Relaxed surfaces of MnPtFe5Rh (P4mm)

Miller indices refer to the conventional cell with roughly a = 2.9 Å, c = 12.1 Å. A slab's termination, or an adsorbate's site, needn't be the most stable one. Unless it was free, the lattice is the bulk crystal's, which may come from another functional.

A (001) slab (5 Fe, 1 Mn, 1 Pt and 1 Rh atoms, net moment 20 μB), relaxed in r2SCAN with the first 4 atoms held:
8
Lattice="2.9428 0 0 0 2.9428 0 0 0 24.6192" pbc="T T F"
Fe 1.471 1.471 10.154
Fe 0 0 11.547
Fe 1.471 1.471 12.932
Fe 0 0 14.362
Pt 1.471 1.471 7.278
Fe 0 0 8.719
Rh 1.471 1.471 15.863
Mn 0 0 17.445

A (103) slab (25 Fe, 5 Mn, 5 Pt and 5 Rh atoms, net moment 99.4 μB), relaxed in r2SCAN with the first 15 atoms held:
40
Lattice="2.9428 0 0 0 14.883 0 0 0 25.8272" pbc="T T F"
Fe 0 5.405 10.85
Fe 1.471 3.381 11.187
Fe 0 1.393 11.55
Fe 1.471 14.282 11.908
Fe 0 12.301 12.276
Pt 1.471 10.134 12.507
Mn 0 7.89 12.682
Rh 1.471 5.723 12.912
Fe 0 3.659 13.22
Fe 1.471 1.636 13.556
Fe 0 14.53 13.919
Fe 1.471 12.537 14.277
Fe 0 10.556 14.646
Pt 1.471 8.388 14.876
Mn 0 6.145 15.051
Fe 1.471 2.905 7.336
Fe 0 0.906 7.531
Mn 0 11.453 7.835
Pt 1.471 13.7 7.833
Rh 1.471 9.224 8.244
Fe 0 7.158 8.461
Fe 1.471 5.112 8.812
Fe 0 3.135 9.207
Fe 1.471 1.15 9.544
Fe 0 14.042 9.889
Pt 1.471 11.88 10.126
Mn 0 9.667 10.283
Rh 1.471 7.465 10.52
Rh 1.471 3.968 15.316
Fe 0 1.913 15.594
Fe 1.471 14.762 15.927
Fe 0 12.771 16.255
Fe 1.471 10.736 16.62
Pt 1.471 6.546 17.149
Fe 0 8.724 17.063
Rh 1.471 2.126 17.606
Mn 0 4.379 17.554
Fe 0 0.123 17.937
Fe 1.471 13.034 18.208
Fe 0 11.087 18.481

A (104) slab (25 Fe, 5 Mn, 5 Pt and 5 Rh atoms, net moment 99.5 μB), relaxed in r2SCAN with the first 8 atoms held:
40
Lattice="2.9428 0 0 0 16.7965 0 0 0 23.0352" pbc="T T F"
Fe 1.471 0.16 11.429
Fe 0 2.211 11.381
Rh 1.471 4.298 11.368
Mn 0 6.476 11.446
Fe 0 14.937 11.508
Pt 1.471 8.722 11.589
Fe 1.471 12.913 11.582
Fe 0 10.9 11.667
Fe 0 6.312 7.183
Mn 0 10.681 7.154
Fe 1.471 4.231 7.3
Rh 1.471 8.406 7.252
Fe 0 2.229 7.379
Fe 0 15.023 7.435
Fe 1.471 0.226 7.451
Pt 1.471 12.916 7.467
Fe 1.471 2.218 9.341
Fe 0 4.283 9.292
Rh 1.471 6.368 9.263
Mn 0 8.577 9.327
Fe 0 0.194 9.422
Pt 1.471 10.79 9.481
Fe 1.471 14.991 9.478
Fe 0 12.967 9.551
Fe 0 0.137 13.49
Rh 1.471 2.206 13.502
Fe 1.471 14.882 13.53
Mn 0 4.388 13.564
Fe 0 12.876 13.588
Pt 1.471 6.667 13.676
Fe 1.471 10.859 13.665
Fe 0 8.82 13.768
Rh 1.471 0.065 15.513
Fe 0 10.836 15.64
Fe 1.471 12.842 15.56
Fe 0 14.826 15.567
Pt 1.471 4.535 15.692
Fe 1.471 8.796 15.696
Mn 0 2.312 15.78
Fe 0 6.718 15.833

A (110) slab (30 Fe, 6 Mn, 6 Pt and 6 Rh atoms, net moment 118.9 μB), relaxed in r2SCAN:
48
Lattice="4.1617 0 0 0 11.9818 0 0 0 24.7443" pbc="T T F"
Mn 0 0.102 6.94
Fe 0 3.235 7.148
Pt 2.081 1.781 7.231
Fe 0 8.862 7.214
Rh 2.081 10.294 7.159
Fe 2.081 4.679 7.315
Fe 0 6.041 7.278
Fe 2.081 7.398 7.305
Mn 2.081 11.972 9.148
Pt 0 1.654 9.248
Fe 2.081 8.911 9.249
Rh 0 10.41 9.192
Fe 2.081 3.254 9.283
Fe 0 4.64 9.28
Fe 2.081 6.066 9.338
Fe 0 7.477 9.285
Pt 2.081 1.653 11.335
Fe 0 3.252 11.334
Fe 0 8.927 11.322
Rh 2.081 10.403 11.316
Mn 0 11.969 11.312
Fe 2.081 4.658 11.363
Fe 0 6.076 11.351
Fe 2.081 7.487 11.359
Pt 0 1.653 13.409
Fe 2.081 3.252 13.411
Fe 0 4.658 13.381
Fe 2.081 6.076 13.393
Fe 0 7.487 13.385
Fe 2.081 8.927 13.422
Rh 0 10.403 13.429
Mn 2.081 11.969 13.432
Fe 0 6.066 15.406
Pt 2.081 1.654 15.496
Fe 0 3.254 15.461
Fe 2.081 4.64 15.464
Fe 2.081 7.477 15.459
Fe 0 8.911 15.495
Rh 2.081 10.41 15.552
Mn 0 11.972 15.596
Fe 0 4.679 17.429
Fe 0 7.398 17.439
Pt 0 1.781 17.513
Fe 2.081 6.041 17.466
Fe 2.081 8.862 17.53
Fe 2.081 3.235 17.597
Rh 0 10.294 17.586
Mn 2.081 0.102 17.805

A (102) slab (20 Fe, 4 Mn, 4 Pt and 4 Rh atoms, net moment 80.4 μB), relaxed in r2SCAN with the first 14 atoms held:
32
Lattice="2.9428 0 0 0 13.3493 0 0 0 25.4397" pbc="T T F"
Fe 0 0.365 10.525
Fe 1.471 4.743 11.036
Pt 1.471 11.623 11.137
Fe 0 2.851 11.746
Mn 0 9.446 11.707
Rh 1.471 7.354 12.319
Fe 1.471 0.952 12.453
Fe 0 5.377 12.987
Fe 0 12.417 13.167
Fe 1.471 3.445 13.677
Pt 1.471 10.325 13.778
Mn 0 8.148 14.348
Fe 0 1.553 14.387
Rh 1.471 6.056 14.96
Fe 1.471 3.638 7.363
Fe 0 1.689 7.891
Fe 1.471 6.162 8.505
Pt 1.471 13.026 8.559
Mn 0 10.798 8.951
Fe 0 4.199 9.141
Rh 1.471 8.647 9.673
Fe 1.471 2.281 9.817
Fe 0 6.698 10.368
Fe 1.471 12.944 15.101
Fe 0 4.086 15.615
Fe 0 11.043 15.872
Fe 1.471 2.112 16.282
Pt 1.471 8.908 16.344
Fe 0 0.182 16.916
Mn 0 6.834 17.108
Rh 1.471 4.615 17.56
Fe 0 2.668 18.093
